Relaxed crystal structures

ScZrN2 (P4/mmm), relaxed in r2SCAN:
{"group": "P4/mmm", "cell": {"a": 3.213, "c": 4.532}, "sites": [["Sc", "1a", 0, 0, 0], ["Zr", "1d", 0.5, 0.5, 0.5], ["N", "1b", 0, 0, 0.5], ["N", "1c", 0.5, 0.5, 0]]}

VNi5Cu2 (I4/mmm), relaxed in r2SCAN:
{"group": "I4/mmm", "cell": {"a": 3.555, "c": 13.764}, "sites": [["V", "2a", 0, 0, 0], ["Ni", "2b", 0, 0, 0.5], ["Ni", "8g", 0, 0.5, 0.1223], ["Cu", "4e", 0, 0, 0.2516]]}

Ni7Cu2 (P-31m), relaxed in r2SCAN:
{"group": "P-31m", "cell": {"a": 4.279, "c": 6.071}, "sites": [["Ni", "1a", 0, 0, 0], ["Ni", "6k", 0.3296, 0, 0.3358], ["Cu", "2c", "1/3", "2/3", 0]]}

Ni7Cu2 (P-3m1), relaxed in r2SCAN:
{"group": "P-3m1", "cell": {"a": 2.47, "c": 18.217}, "sites": [["Ni", "1a", 0, 0, 0], ["Ni", "2d", "1/3", "2/3", 0.1101], ["Ni", "2d", "1/3", "2/3", 0.7801], ["Ni", "2c", 0, 0, 0.3292], ["Cu", "2d", "1/3", "2/3", 0.4425]]}

Zr4CN3 (Pm-3m), relaxed in r2SCAN:
{"group": "Pm-3m", "cell": {"a": 4.617}, "sites": [["Zr", "1a", 0, 0, 0], ["Zr", "3c", 0, 0.5, 0.5], ["C", "1b", 0.5, 0.5, 0.5], ["N", "3d", 0.5, 0, 0]]}

ScZrN2 (R-3m), relaxed in r2SCAN:
{"group": "R-3m", "cell": {"a": 3.21, "c": 15.741}, "sites": [["Sc", "3a", 0, 0, 0], ["Zr", "3b", 0, 0, 0.5], ["N", "6c", 0, 0, 0.2501]]}
